Relaxed surfaces of Sr3O4Tl2 (P-3m1)

Miller indices refer to the conventional cell with roughly a = 3.6 Å, c = 14.7 Å. A slab's termination, or an adsorbate's site, needn't be the most stable one. Unless it was free, the lattice is the bulk crystal's, which may come from another functional.

A (0001) slab (4 O, 3 Sr and 2 Tl atoms), relaxed in r2SCAN+rVV10:
9
Lattice="3.6175 0 0 -1.8088 3.1329 0 0 0 27.2106" pbc="T T F"
Tl 1.809 1.044 7.691
O 0 0 9.216
Sr 0 2.089 10.626
O 1.809 1.044 12.117
Sr 0 0 13.605
O 0 2.089 15.093
Sr 1.809 1.044 16.584
O 0 0 17.995
Tl 0 2.089 19.519
